Relaxed point defects in InAsS4 (I-4)

Each is one defect in a periodic cell, named by the atoms that it adds and removes. Nearby atoms may have rearranged, and its site needn't be the most stable one. Unless it was free, the lattice is the bulk crystal's, which may come from another functional.

Mn in place of one In atom (As8In7MnS32, charge +1, atomic moments summing to 2.9 μB), loosely relaxed in r2SCAN:
48
Lattice="-11.6777 0 0 0 -11.6777 0 -5.8389 -5.8389 9.2984" pbc="T T T"
In -5.86 -11.688 0.018
Mn -11.697 -11.688 0.206
S -1.253 -9.962 0.943
S -10.423 -1.694 0.968
S -7.275 -9.979 1.144
S -10.257 -7.52 1.141
S -1.428 -4.155 1.1
S -7.216 -4.12 1.123
S -4.477 -7.553 1.17
S -4.425 -1.687 1.163
As -5.881 -8.761 2.3
As -11.635 -8.731 2.279
As -11.72 -2.968 2.259
As -5.817 -2.931 2.284
S -12.985 -7.383 3.315
S -10.398 -4.317 3.324
S -7.025 -13.219 3.447
S -4.609 -4.333 3.438
S -12.854 -13.274 3.503
S -4.686 -10.17 3.455
S -10.507 -10.112 3.515
S -7.095 -7.365 3.455
In -2.926 -8.808 4.582
In -8.767 -2.902 4.593
In -2.971 -14.599 4.654
In -8.734 -8.767 4.682
S -4.312 -7.056 5.732
S -10.153 -12.887 5.767
S -4.331 -12.835 5.761
S -7.356 -10.493 5.817
S -13.193 -10.446 5.804
S -7.375 -4.625 5.762
S -10.06 -7.194 6.123
S -13.356 -4.511 6.116
As -14.597 -11.665 6.94
As -8.755 -11.709 6.957
As -14.676 -5.956 7.044
As -8.715 -5.752 7.032
S -13.4 -13.064 8.092
S -7.54 -13.121 8.084
S -15.812 -10.284 8.102
S -9.959 -10.319 8.114
S -9.978 -16.095 8.163
S -13.417 -7.292 8.177
S -16.117 -16.377 8.283
S -7.301 -6.994 8.3
In -5.847 -11.696 9.22
In -11.685 -11.693 9.268

Mn in place of one In atom (As8In7MnS32, charge +3, atomic moments summing to 1.1 μB), loosely relaxed in r2SCAN:
48
Lattice="-11.6777 0 0 0 -11.6777 0 -5.8389 -5.8389 9.2984" pbc="T T T"
In -5.846 -5.835 0.019
In -5.833 -11.662 0.081
S -10.251 -7.675 1.042
S -1.421 -4.048 1.03
S -1.148 -10.412 1.129
S -7.182 -4.058 1.148
S -10.49 -1.346 1.053
S -7.303 -9.993 1.156
S -4.512 -7.587 1.182
S -4.372 -1.647 1.18
As -11.568 -8.769 2.327
As -5.93 -8.757 2.323
As -11.766 -2.967 2.309
As -5.761 -2.901 2.306
S -13.147 -7.503 3.037
S -10.241 -4.23 3.121
S -4.547 -4.313 3.448
S -6.925 -13.171 3.499
S -4.781 -10.182 3.518
S -7.148 -7.349 3.461
S -12.789 -13.274 3.611
S -10.545 -10.092 3.671
In -8.718 -14.495 4.586
In -2.958 -8.869 4.562
In -3.008 -14.535 4.707
In -8.669 -8.793 4.759
S -4.222 -6.936 5.614
S -7.418 -4.69 5.662
S -10.182 -12.941 5.825
S -4.319 -12.708 5.76
S -7.322 -10.569 5.835
S -13.168 -10.345 5.884
S -10.08 -7.269 6.209
S -13.3 -4.375 6.201
As -8.757 -11.753 6.98
As -14.587 -11.582 6.988
As -14.562 -5.929 6.956
As -8.773 -5.739 6.963
S -7.518 -13.145 8.113
S -13.435 -13.005 8.142
S -15.86 -10.229 8.141
S -16.233 -16.364 8.173
S -9.914 -10.356 8.164
S -13.476 -7.247 8.246
S -7.173 -7.03 8.167
S -9.854 -16.098 8.261
In -5.842 -11.709 9.221
Mn -5.845 -5.873 9.279

N in place of one S atom (As8In8NS31, charge -1), loosely relaxed in r2SCAN:
48
Lattice="-11.6777 0 0 0 -11.6777 0 -5.8389 -5.8389 9.2984" pbc="T T T"
In -11.663 -5.88 0.019
In -5.855 -5.858 0.004
In -11.688 -11.656 0.085
S -1.373 -4.114 1.129
S -7.236 -9.979 1.157
S -10.252 -7.5 1.177
S -4.473 -7.541 1.201
S -7.241 -4.135 1.163
S -10.265 -1.702 1.2
S -4.455 -1.702 1.195
S -1.303 -9.941 1.265
As -5.864 -8.769 2.344
As -11.664 -2.931 2.315
As -5.845 -2.935 2.324
As -11.501 -8.821 2.467
N -10.506 -9.846 3.424
S -12.888 -7.346 3.429
S -12.889 -13.231 3.473
S -7.06 -13.239 3.492
S -4.611 -10.14 3.476
S -7.104 -7.453 3.525
S -10.471 -4.323 3.487
S -4.621 -4.324 3.469
In -8.984 -8.898 4.456
In -14.545 -8.723 4.583
In -14.593 -2.933 4.65
In -8.777 -14.614 4.68
S -10.186 -12.904 5.809
S -4.306 -12.885 5.783
S -13.19 -10.456 5.782
S -7.47 -10.425 5.759
S -4.302 -7.061 5.805
S -10.131 -7.03 5.784
S -13.204 -4.606 5.858
S -7.354 -4.602 5.856
As -14.592 -11.656 6.929
As -8.785 -11.677 6.937
As -14.603 -5.851 6.97
As -8.736 -5.878 6.962
S -15.805 -16.16 8.149
S -13.39 -13.054 8.09
S -7.566 -13.045 8.108
S -15.841 -10.297 8.072
S -10 -10.31 8.125
S -13.369 -7.234 8.116
S -7.497 -7.232 8.13
S -9.927 -16.164 8.155
In -11.671 -5.837 9.29

N in place of one S atom (As8In8NS31, charge +1), loosely relaxed in r2SCAN:
48
Lattice="-11.6777 0 0 0 -11.6777 0 -5.8389 -5.8389 9.2984" pbc="T T T"
In -11.59 -6.25 0.733
S -1.356 -9.753 0.922
S -7.177 -4.037 0.946
S -1.47 -4.247 1.014
S -10.403 -1.649 0.952
S -4.341 -7.517 1.104
S -4.422 -1.622 1.052
S -7.148 -9.863 1.249
S -10.138 -8.117 1.816
As -11.811 -2.89 2.071
As -5.834 -2.832 2.176
As -5.691 -8.681 2.348
As -11.733 -9.349 2.853
S -12.979 -13.138 3.222
S -7.159 -13.143 3.24
S -10.588 -4.322 3.185
S -4.679 -4.214 3.39
S -6.694 -7.083 3.474
S -4.604 -10.113 3.572
S -12.868 -7.59 3.563
In -8.895 -7.966 3.997
In -8.873 -2.911 4.319
In -2.957 -14.49 4.515
N -8.786 -10.028 4.619
In -14.68 -8.712 4.869
S -10.256 -12.955 5.534
S -10.318 -6.761 5.609
S -7.452 -4.493 5.638
S -4.334 -12.82 5.741
S -13.216 -4.46 5.73
S -4.331 -6.859 5.82
S -8.291 -10.124 6.055
S -13.371 -10.355 6.203
As -8.864 -5.662 6.81
As -8.669 -12.343 6.917
As -14.585 -5.637 6.931
As -14.738 -11.77 7.157
S -7.672 -7.129 7.906
S -15.889 -15.923 7.989
S -9.99 -15.968 8.062
S -9.733 -10.709 8.073
S -13.421 -7.032 8.125
S -13.47 -13.193 8.212
S -16.139 -10.649 8.387
S -6.987 -14.037 8.923
In -5.867 -5.813 8.957
In -11.722 -11.748 9.247
In -11.653 -17.386 9.266

N in place of one S atom (As8In8NS31, charge +3), loosely relaxed in r2SCAN:
48
Lattice="-11.6777 0 0 0 -11.6777 0 -5.8389 -5.8389 9.2984" pbc="T T T"
S -2.18 -11.606 0.239
S -9.566 -6.991 0.393
In -11.355 -11.612 0.496
S -4.473 -7.687 0.854
S -1.232 -4.596 0.895
S -10.295 -2.125 0.932
S -7.503 -4.272 1.035
S -7.319 -10.028 1.081
S -4.694 -1.834 1.088
As -5.771 -8.812 2.139
As -11.735 -3.265 2.129
As -6.105 -3.096 2.195
S -10.998 -10.575 2.842
S -13.058 -13.544 3.158
S -4.883 -4.562 3.229
S -4.601 -10.256 3.276
As -11.977 -8.519 3.286
S -7.118 -7.591 3.296
S -7.217 -13.378 3.449
In -8.713 -9.592 3.371
S -10.553 -4.567 3.455
N -10.319 -8.089 4.194
In -3.167 -3.166 4.326
In -8.999 -3.013 4.584
In -3.804 -8.844 5.118
S -12.988 -8.848 5.197
S -7.698 -10.554 5.439
S -4.354 -13.062 5.569
S -10.42 -7.472 5.632
S -13.516 -4.774 5.722
S -10.436 -13.044 5.766
S -4.889 -6.782 5.86
S -7.457 -4.253 6.22
As -14.284 -11.956 6.307
S -8.572 -7.441 6.345
As -9.012 -11.732 6.743
As -14.963 -5.777 6.986
S -15.476 -10.277 7.251
S -10.766 -4.767 7.429
As -8.706 -5.357 7.537
S -7.587 -12.957 7.856
S -10.245 -10.346 7.9
S -13.893 -7.299 8.14
S -15.972 -15.984 8.243
S -13.898 -13.135 8.344
In -5.587 -11.576 8.52
In -11.825 -11.745 9.247
In -11.993 -6.113 9.2

N in place of one S atom (As8In8NS31, atomic moments summing to 0.6 μB), loosely relaxed in r2SCAN:
48
Lattice="-11.6777 0 0 0 -11.6777 0 -5.8389 -5.8389 9.2984" pbc="T T T"
In -5.865 -11.65 0.013
In -11.663 -6.026 0.336
S -1.492 -9.986 0.944
S -4.328 -7.623 1.035
S -7.162 -4.098 1.068
S -10.41 -1.614 1.141
S -7.22 -9.894 1.175
S -1.421 -4.15 1.208
S -4.445 -1.622 1.223
S -10.3 -7.894 1.531
As -5.759 -8.689 2.261
As -11.749 -2.854 2.317
As -5.822 -2.914 2.301
As -11.801 -9.388 2.579
S -7.088 -13.218 3.443
S -12.956 -7.655 3.424
S -6.738 -7.061 3.371
S -12.936 -13.141 3.498
S -4.688 -10.127 3.503
S -4.611 -4.274 3.487
S -10.526 -4.241 3.467
In -9.054 -7.759 3.728
N -8.765 -9.774 4.397
In -8.795 -14.568 4.646
In -2.952 -14.533 4.685
In -2.993 -8.778 4.747
S -7.627 -10.518 5.035
S -10.371 -6.869 5.592
S -7.431 -4.683 5.719
S -13.251 -4.579 5.838
S -4.338 -12.852 5.894
S -4.344 -7.029 5.867
S -13.295 -10.414 6.026
S -10.132 -13.062 6.058
As -8.868 -5.877 6.838
As -8.633 -11.765 7.013
As -14.632 -5.795 6.997
As -14.637 -11.711 7.141
S -7.663 -7.366 7.881
S -9.97 -16.17 8.099
S -15.922 -16.142 8.119
S -9.875 -10.323 8.112
S -13.385 -13.111 8.223
S -13.418 -7.187 8.159
S -7.488 -13.169 8.313
S -15.885 -10.415 8.37
In -6.039 -5.922 9.118
In -11.584 -11.692 9.256

N in place of one S atom (As8In8NS31, charge +2, atomic moments summing to 0.6 μB), loosely relaxed in r2SCAN:
48
Lattice="-11.6777 0 0 0 -11.6777 0 -5.8389 -5.8389 9.2984" pbc="T T T"
In -5.864 -5.849 0.032
In -11.632 -5.991 0.108
In -5.888 -11.497 0.233
S -1.291 -4.001 1.002
S -10.09 -1.628 1.016
S -7.213 -4.067 1.127
S -4.45 -1.608 1.198
S -4.562 -7.572 1.271
S -7.369 -9.884 1.392
S -10.296 -7.602 1.407
N -12.305 -10.21 1.587
S -1.722 -11.219 1.887
As -11.506 -2.866 2.106
As -5.807 -2.909 2.309
As -5.951 -8.672 2.529
As -11.492 -8.786 2.813
S -13.233 -7.475 3.091
S -12.634 -13.079 3.418
S -4.511 -4.28 3.399
S -10.421 -4.224 3.387
S -6.982 -13.194 3.501
S -4.785 -10.105 3.694
S -7.026 -7.193 3.721
In -2.888 -14.448 4.511
In -8.751 -14.507 4.619
In -2.942 -8.751 4.676
In -8.175 -8.438 5.529
S -4.227 -12.747 5.686
S -13.056 -4.417 5.663
S -7.335 -10.683 5.802
S -10.161 -12.932 5.907
S -13.155 -10.306 5.922
S -10.217 -7.028 5.869
S -4.191 -6.849 5.918
S -7.461 -4.574 5.874
As -14.37 -5.536 6.94
As -14.539 -11.636 6.981
As -8.929 -5.679 7.014
As -8.736 -11.795 7.091
S -7.655 -7.306 7.964
S -15.767 -16.018 8.122
S -13.34 -13.074 8.067
S -13.23 -6.994 8.064
S -7.504 -13.192 8.213
S -15.811 -10.36 8.19
S -9.878 -10.351 8.24
In -5.35 -6.479 8.326
S -9.895 -16.009 8.378

P in place of one S atom (As8In8PS31, charge -1), loosely relaxed in r2SCAN:
48
Lattice="-11.6777 0 0 0 -11.6777 0 -5.8389 -5.8389 9.2984" pbc="T T T"
In -5.929 -5.903 0.028
In -5.848 -11.712 0.126
S -1.423 -9.879 0.934
S -10.195 -7.616 0.956
S -1.369 -4.123 1.117
S -4.536 -7.584 1.241
S -7.221 -4.128 1.242
S -10.319 -1.655 1.224
S -4.437 -1.72 1.292
S -7.248 -10.089 1.399
As -11.715 -8.639 2.11
As -11.705 -2.931 2.321
As -5.824 -2.961 2.422
As -5.848 -8.797 2.471
S -12.99 -7.108 2.966
S -12.922 -13.262 3.527
S -10.46 -4.315 3.458
S -7.043 -13.24 3.565
P -10.815 -10.17 3.591
S -4.502 -10.118 3.575
S -7.087 -7.435 3.624
S -4.605 -4.357 3.556
In -14.267 -8.675 4.375
In -8.799 -14.599 4.675
In -8.915 -8.815 4.668
In -14.642 -14.588 4.789
S -12.361 -10.169 5.037
S -10.175 -12.853 5.804
S -4.087 -7.248 5.786
S -13.176 -4.657 5.844
S -7.429 -10.406 5.931
S -10.236 -7.036 5.869
S -7.443 -4.616 5.898
S -4.329 -12.942 5.965
As -14.521 -11.509 6.843
As -8.8 -11.668 7.028
As -14.528 -5.921 6.976
As -8.842 -5.854 7.015
S -15.836 -16.233 8.047
S -15.874 -10.237 8.08
S -7.605 -7.268 8.119
S -10.03 -16.145 8.213
S -7.626 -13.074 8.19
S -13.499 -13.01 8.185
S -10.047 -10.322 8.197
S -13.348 -7.269 8.217
In -5.785 -11.68 9.185
In -5.894 -5.876 9.269

P in place of one S atom (As8In8PS31, charge +1), loosely relaxed in r2SCAN:
48
Lattice="-11.6777 0 0 0 -11.6777 0 -5.8389 -5.8389 9.2984" pbc="T T T"
In -11.696 -5.932 0.149
In -5.836 -0.119 0.165
S -1.523 -9.763 0.773
S -4.466 -7.769 1.024
S -7.097 -4.132 1.117
S -1.455 -4.1 1.072
S -10.457 -1.558 1.096
S -4.359 -1.705 1.325
S -10.374 -7.731 1.397
S -7.307 -10.102 1.803
As -11.773 -2.855 2.231
As -5.742 -3.006 2.391
As -11.875 -9.181 2.455
As -5.72 -8.616 2.556
S -10.553 -4.299 3.327
S -13.025 -7.496 3.368
S -7.016 -13.319 3.52
S -12.938 -13.182 3.472
S -4.528 -4.373 3.546
P -8.67 -10.367 3.582
In -9.064 -7.798 3.623
S -6.717 -7 3.615
S -4.589 -10.065 3.688
In -8.841 -2.984 4.53
In -14.568 -14.586 4.729
In -14.525 -8.7 4.87
S -7.644 -10.263 5.405
S -10.37 -6.967 5.548
S -10.169 -12.943 5.743
S -4.271 -12.83 5.832
S -7.528 -4.644 5.832
S -13.202 -4.612 5.916
S -4.302 -7.054 6.016
S -13.158 -10.409 6.053
As -8.713 -11.799 6.852
As -8.956 -5.918 6.867
As -14.579 -11.702 7.089
As -14.624 -5.753 7.094
S -7.729 -7.327 7.972
S -10.155 -16.219 8.102
S -15.932 -16.063 8.134
S -7.5 -13.16 8.07
S -9.848 -10.373 8.05
S -13.345 -13.116 8.193
S -15.828 -10.371 8.274
S -13.495 -7.159 8.352
In -6.084 -5.818 9.105
In -11.574 -11.714 9.252

P in place of one S atom (As8In8PS31, charge +3), loosely relaxed in r2SCAN:
48
Lattice="-11.6777 0 0 0 -11.6777 0 -5.8389 -5.8389 9.2984" pbc="T T T"
In -5.962 -11.616 0.175
S -1.144 -3.941 0.868
S -4.609 -7.585 1.118
S -7.295 -4.127 1.113
S -10.162 -7.444 1.172
S -4.517 -1.714 1.166
S -7.434 -9.946 1.297
S -10.092 -1.516 1.362
S -12.793 -10.365 1.823
As -11.492 -2.916 2.216
As -5.876 -2.968 2.296
As -5.999 -8.712 2.37
As -11.339 -8.309 2.776
S -13.089 -7.023 2.924
S -13.213 -13.32 3.128
S -4.679 -4.436 3.398
S -7.017 -13.24 3.503
P -12.097 -11.464 3.513
S -4.683 -10.05 3.47
S -7.032 -7.233 3.605
S -10.5 -4.251 3.556
In -2.953 -8.442 4.216
In -8.722 -14.556 4.706
In -3.137 -3.121 4.773
S -13.104 -10.426 5.21
S -4.313 -12.783 5.573
In -7.994 -8.368 5.577
S -4.266 -6.975 5.748
S -7.27 -10.66 5.76
S -10.124 -7.128 5.946
S -13.176 -4.551 5.892
S -7.452 -4.625 5.926
S -10.12 -12.972 5.992
As -14.53 -11.725 6.744
As -14.562 -5.834 6.982
As -8.683 -11.738 7.06
As -8.928 -5.703 7.092
S -13.194 -13.014 7.784
S -15.585 -10.232 7.87
S -15.841 -16.104 8.097
S -7.602 -7.206 8.116
S -7.383 -13.101 8.151
S -9.81 -10.29 8.217
S -13.382 -7.208 8.151
S -10.026 -16.043 8.345
In -17.313 -11.649 9.154
In -17.418 -5.931 9.236
In -11.673 -11.6 9.268

P in place of one S atom (As8In8PS31, atomic moments summing to 0.7 μB), loosely relaxed in r2SCAN:
48
Lattice="-11.6777 0 0 0 -11.6777 0 -5.8389 -5.8389 9.2984" pbc="T T T"
In -0.041 -5.853 0.008
S -1.639 -9.723 0.941
S -7.192 -9.996 1.129
S -10.361 -7.611 1.159
S -4.424 -7.541 1.151
S -7.198 -4.15 1.17
S -1.345 -4.146 1.215
S -4.432 -1.736 1.209
S -10.096 -11.71 1.927
As -11.857 -8.766 2.239
As -11.549 -2.834 2.245
As -5.808 -8.774 2.282
As -5.795 -2.983 2.356
P -10.758 -10.462 3.431
S -4.606 -10.179 3.432
S -7.088 -7.443 3.425
S -12.887 -13.274 3.501
S -4.575 -4.394 3.466
S -10.44 -4.323 3.471
S -6.991 -13.295 3.553
S -12.863 -7.395 3.584
In -8.78 -8.983 4.425
In -14.534 -3.004 4.639
In -2.957 -8.789 4.667
In -8.746 -3.009 4.675
S -10.12 -12.866 5.726
S -4.256 -12.93 5.793
S -7.332 -10.49 5.791
S -10.041 -7.263 5.819
S -4.357 -7.1 5.817
S -13.166 -4.768 5.779
S -13.212 -10.452 5.858
S -7.34 -4.686 5.885
As -8.746 -11.671 6.932
As -14.626 -5.878 6.942
As -14.589 -11.72 6.983
As -8.696 -5.994 6.97
S -15.81 -16.013 7.906
S -10.02 -16.304 8.042
S -7.597 -13.075 8.121
S -15.854 -10.337 8.099
S -9.983 -10.277 8.059
S -13.372 -13.09 8.153
S -13.566 -7.268 8.249
S -7.386 -7.231 8.243
In -5.905 -17.157 9.22
In -11.647 -11.674 9.267
In -11.713 -5.958 9.297

P in place of one S atom (As8In8PS31, charge +2, atomic moments summing to 0.7 μB), loosely relaxed in r2SCAN:
48
Lattice="-11.6777 0 0 0 -11.6777 0 -5.8389 -5.8389 9.2984" pbc="T T T"
In -5.867 -5.835 0.032
In -5.951 -11.621 0.173
S -1.32 -3.956 0.951
S -10.148 -7.394 1.082
S -4.566 -7.602 1.208
S -7.258 -4.121 1.168
S -10.13 -1.651 1.211
S -4.5 -1.68 1.203
S -7.392 -9.961 1.337
S -12.706 -10.342 1.657
As -11.598 -2.902 2.195
As -5.855 -2.942 2.339
As -5.95 -8.75 2.438
As -11.291 -8.282 2.678
S -13.072 -7.043 2.82
S -13.159 -13.233 3.197
P -11.941 -11.343 3.388
S -7.047 -13.213 3.496
S -4.653 -10.095 3.548
S -4.631 -4.362 3.461
S -10.542 -4.24 3.504
S -7.033 -7.27 3.631
In -2.81 -8.534 4.181
In -8.778 -14.544 4.64
In -3.118 -14.677 4.86
S -12.759 -10.274 4.986
In -8.019 -8.399 5.59
S -4.163 -7.065 5.705
S -4.371 -12.833 5.835
S -7.326 -10.694 5.784
S -13.136 -4.551 5.824
S -10.15 -7.138 5.913
S -7.492 -4.611 5.866
S -10.189 -12.99 5.964
As -14.544 -11.637 6.902
As -14.507 -5.849 6.908
As -8.943 -5.707 7.044
As -8.762 -11.773 7.063
S -15.815 -16.133 7.997
S -13.332 -13.056 8.049
S -7.601 -7.208 8.047
S -15.74 -10.21 8.058
S -13.347 -7.204 8.13
S -7.491 -13.124 8.188
S -9.898 -10.328 8.212
S -10.024 -16.053 8.322
In -17.444 -11.626 9.19
In -17.382 -5.945 9.162

One interstitial Ag atom (AgAs8In8S32, net moment 1 μB), relaxed in r2SCAN+rVV10 with the lattice free:
49
Lattice="-11.342 -0.063 0.0192 -0.0634 -11.3974 0.0359 -5.6548 5.6385 9.4877" pbc="T T T"
In -0.105 -5.763 0.095
In -5.748 -5.71 0.05
S -9.76 -1.63 0.945
S -7.133 -9.738 1.134
S -7.157 -4.015 1.226
S -1.441 -9.808 1.261
S -9.997 -7.524 1.268
S -4.352 -7.382 1.285
S -4.321 -1.668 1.27
S -1.559 -4.265 1.37
As -11.412 -8.667 2.447
As -5.751 -8.583 2.434
As -11.377 -2.989 2.358
As -5.733 -2.874 2.406
Ag -8.513 -0.027 2.375
S -12.582 -7.288 3.646
S -6.98 -7.208 3.586
S -10.204 -4.419 3.645
S -4.576 -4.264 3.596
S -12.556 -1.532 3.581
S -4.548 1.375 3.558
S -6.883 -1.521 3.732
S -10.204 1.36 3.739
In -2.853 -2.841 4.739
In -8.617 -3.005 4.833
In -2.865 2.771 4.775
In -8.485 2.79 4.886
S -12.802 -4.64 5.878
S -4.315 -6.913 5.952
S -7.128 -4.602 6.031
S -9.967 -1.244 5.973
S -4.303 -1.236 5.998
S -7.114 1.076 6.031
S -9.973 -6.952 6.07
S -12.841 1.07 6.055
As -14.213 -5.769 7.078
As -8.535 -5.773 7.201
As -14.257 -0.126 7.201
As -8.551 -0.111 7.177
S -15.373 -4.32 8.208
S -12.937 4.194 8.158
S -7.38 -1.544 8.313
S -9.734 1.314 8.325
S -7.304 4.229 8.341
S -9.712 -4.352 8.361
S -13.042 -1.519 8.36
S -15.43 1.248 8.415
In -11.379 -5.823 9.444
In -16.974 -5.778 9.452

Sn in place of one In atom (As8In7S32Sn, charge +1), relaxed in r2SCAN+rVV10:
48
Lattice="-11.4067 0 0 0 -11.4067 0 -5.7033 -5.7033 9.3296" pbc="T T T"
In -5.707 -11.414 0.02
In -5.706 -5.709 0.006
S -1.384 -9.767 1.149
S -7.12 -4.005 1.144
S -1.434 -4.016 1.136
S -7.123 -9.719 1.151
S -9.972 -7.373 1.174
S -4.277 -7.372 1.182
S -4.273 -1.657 1.189
S -10.02 -1.626 1.183
As -5.695 -8.558 2.318
As -11.359 -8.543 2.346
As -11.455 -2.874 2.341
As -5.699 -2.85 2.317
S -12.631 -7.165 3.427
S -10.189 -4.255 3.429
S -12.588 -12.862 3.518
S -6.875 -12.837 3.474
S -10.229 -9.972 3.518
S -4.532 -9.991 3.471
S -6.871 -7.148 3.487
S -4.535 -4.272 3.482
In -2.895 -14.255 4.676
In -8.556 -14.222 4.657
In -8.52 -8.567 4.673
In -2.856 -8.601 4.657
S -9.975 -12.556 5.82
S -4.282 -12.555 5.834
S -4.255 -6.865 5.782
S -7.141 -4.511 5.82
S -12.83 -10.223 5.863
S -7.117 -10.217 5.876
S -9.962 -6.91 5.867
S -12.857 -4.465 5.918
As -14.253 -11.408 7.002
As -8.55 -11.406 7.001
As -14.236 -5.752 6.975
As -8.572 -5.66 6.966
S -7.374 -12.835 8.144
S -7.337 -7.098 8.136
S -15.484 -15.743 8.161
S -9.729 -15.694 8.169
S -13.089 -12.827 8.165
S -15.436 -9.997 8.163
S -9.725 -10.001 8.169
S -13.082 -7.14 8.165
In -5.708 -11.415 9.311
Sn -5.714 -5.718 9.326

Sn in place of one In atom (As8In7S32Sn, charge -1), loosely relaxed in r2SCAN+rVV10:
48
Lattice="-11.4067 0 0 0 -11.4067 0 -5.7033 -5.7033 9.3296" pbc="T T T"
In -5.673 -11.398 0.06
In -5.687 -5.834 0.072
In -0.061 -5.744 0.101
S -1.435 -3.865 0.993
S -1.235 -9.67 1.124
S -10.027 -1.397 1.076
S -7.105 -9.759 1.247
S -7.102 -4.092 1.158
S -4.276 -1.691 1.203
S -4.272 -7.478 1.275
S -9.971 -7.238 1.4
As -11.43 -2.643 2.144
As -5.682 -2.915 2.314
As -11.362 -8.558 2.445
As -5.705 -8.61 2.468
S -10.348 -4.116 3.328
S -12.661 -12.718 3.363
S -6.86 -12.897 3.463
S -12.706 -7.168 3.521
S -4.481 -4.292 3.493
S -6.872 -7.197 3.6
S -4.53 -10.015 3.657
S -10.183 -9.907 3.669
In -2.804 -14.208 4.586
In -8.601 -2.869 4.576
In -14.283 -8.557 4.814
In -8.576 -8.474 5.001
S -10.188 -6.469 5.324
S -7.2 -10.543 5.739
S -7.199 -4.48 5.839
S -12.768 -4.426 5.786
S -10.039 -12.781 5.941
S -4.249 -12.623 5.857
S -4.232 -6.765 5.949
S -12.849 -10.243 5.956
As -8.735 -5.77 6.747
As -8.585 -11.573 7.021
As -14.12 -5.598 7.021
As -14.267 -11.461 7.067
S -7.778 -7.617 7.354
S -12.903 -7.089 8.039
S -9.782 -10.132 8.148
S -13.106 -12.889 8.227
S -15.489 -10.064 8.196
S -9.557 -15.846 8.276
S -7.433 -12.917 8.309
S -15.137 -15.649 8.359
Sn -5.842 -5.676 8.802

Sn in place of one In atom (As8In7S32Sn, atomic moments summing to 0.7 μB), relaxed in r2SCAN+rVV10:
48
Lattice="-11.4067 0 0 0 -11.4067 0 -5.7033 -5.7033 9.3296" pbc="T T T"
In -5.712 -5.73 0.049
In -0.018 -5.719 0.018
In -5.709 -11.419 0.087
S -1.359 -9.787 1.005
S -1.432 -3.973 1.103
S -10.058 -1.535 1.07
S -7.112 -9.717 1.225
S -9.996 -7.369 1.211
S -4.277 -7.384 1.231
S -7.136 -4.03 1.182
S -4.303 -1.684 1.26
As -11.426 -2.764 2.244
As -11.414 -8.634 2.275
As -5.683 -8.564 2.396
As -5.729 -2.88 2.378
S -12.613 -12.801 3.44
S -10.234 -10.034 3.441
S -12.626 -7.22 3.434
S -10.235 -4.205 3.362
S -6.904 -12.876 3.547
S -4.538 -4.287 3.53
S -4.505 -9.983 3.554
S -6.868 -7.165 3.562
In -8.611 -8.586 4.643
In -14.235 -2.852 4.633
In -14.27 -8.55 4.743
In -8.589 -2.885 4.696
S -10.08 -6.847 5.655
S -12.756 -4.54 5.711
S -4.239 -12.585 5.823
S -7.184 -10.24 5.841
S -10.007 -12.613 5.859
S -12.825 -10.21 5.903
S -4.234 -6.809 5.914
S -7.208 -4.585 5.905
As -14.24 -11.426 7.016
As -8.584 -11.427 7.003
As -8.705 -5.783 6.963
As -14.116 -5.65 6.985
S -9.82 -15.729 8.124
S -12.982 -7.122 8.11
S -15.122 -15.597 8.24
S -13.071 -12.845 8.18
S -7.397 -12.834 8.164
S -15.445 -10.024 8.163
S -9.764 -10.022 8.172
S -7.695 -7.286 8.168
Sn -5.728 -5.705 8.889

I in place of one S atom (As8IIn8S31, charge +1), relaxed in r2SCAN+rVV10:
48
Lattice="-11.4067 0 0 0 -11.4067 0 -5.7033 -5.7033 9.3296" pbc="T T T"
In -5.73 -11.409 0.028
In -5.712 -5.704 0
S -1.496 -9.776 1.079
S -7.128 -9.678 1.14
S -10.026 -7.397 1.127
S -7.106 -3.996 1.141
S -1.453 -4.021 1.137
S -10.023 -1.673 1.146
S -4.272 -7.357 1.18
S -4.268 -1.644 1.182
As -11.56 -8.484 2.169
As -5.693 -8.542 2.318
As -11.438 -2.858 2.301
As -5.68 -2.843 2.315
S -10.246 -4.277 3.445
S -12.616 -12.865 3.474
S -6.883 -12.845 3.467
S -4.561 -9.978 3.494
S -12.644 -7.152 3.455
S -6.846 -7.094 3.478
S -4.54 -4.264 3.498
I -10.144 -10.176 3.607
In -8.546 -2.882 4.596
In -2.904 -8.575 4.691
In -14.267 -2.869 4.686
In -8.257 -8.421 4.983
S -9.939 -12.61 5.83
S -4.264 -12.557 5.815
S -9.974 -6.869 5.816
S -4.271 -6.837 5.812
S -12.823 -4.529 5.842
S -7.156 -4.513 5.849
S -7.021 -10.313 5.93
S -12.852 -10.186 5.885
As -8.524 -11.455 7.032
As -14.256 -11.412 7.004
As -14.238 -5.706 6.994
As -8.603 -5.645 7.002
S -15.424 -15.694 8.148
S -9.718 -10.02 8.135
S -7.431 -7.12 8.1
S -9.764 -15.662 8.186
S -7.362 -12.867 8.182
S -13.081 -12.832 8.153
S -15.408 -9.99 8.179
S -13.082 -7.128 8.16
In -5.713 -5.734 9.227
In -5.719 -11.369 9.292

I in place of one S atom (As8IIn8S31, charge -1), loosely relaxed in r2SCAN+rVV10:
48
Lattice="-11.4067 0 0 0 -11.4067 0 -5.7033 -5.7033 9.3296" pbc="T T T"
In -5.686 -5.715 0.009
In -0.088 -11.266 0.141
S -10.084 -1.773 1.029
S -7.017 -9.623 1.083
S -10.387 -7.553 1.097
S -1.405 -4.158 1.097
S -7.078 -3.968 1.11
S -4.241 -1.612 1.205
S -4.24 -7.286 1.274
S -1.656 -10.052 1.512
As -1.156 -7.829 1.66
As -11.428 -2.952 2.258
As -5.687 -2.801 2.313
As -5.669 -8.504 2.366
I -9.9 -10.331 3.301
S -12.582 -12.944 3.44
S -6.94 -12.802 3.407
S -10.212 -4.319 3.445
S -6.877 -7.081 3.474
S -4.548 -4.235 3.489
S -4.559 -9.899 3.599
S -12.328 -7.361 3.846
In -8.575 -2.843 4.606
In -8.492 -8.525 4.7
In -14.25 -2.881 4.674
In -14.26 -8.487 4.767
S -4.209 -12.566 5.828
S -12.775 -10.25 5.779
S -9.945 -6.844 5.793
S -7.128 -4.477 5.802
S -9.978 -12.656 5.904
S -4.33 -6.843 5.925
S -12.883 -4.503 5.938
S -7.077 -10.144 5.956
As -14.143 -11.418 6.958
As -8.519 -11.434 6.951
As -8.53 -5.667 6.975
As -14.32 -5.665 7.083
S -7.192 -12.828 7.912
S -9.791 -15.654 8.032
S -15.263 -9.936 8.097
S -7.346 -7.049 8.141
S -13.076 -12.846 8.212
S -9.687 -10.053 8.171
S -13.104 -7.08 8.222
S -15.446 -15.641 8.293
In -16.96 -11.362 9.138
In -11.352 -17.082 9.302
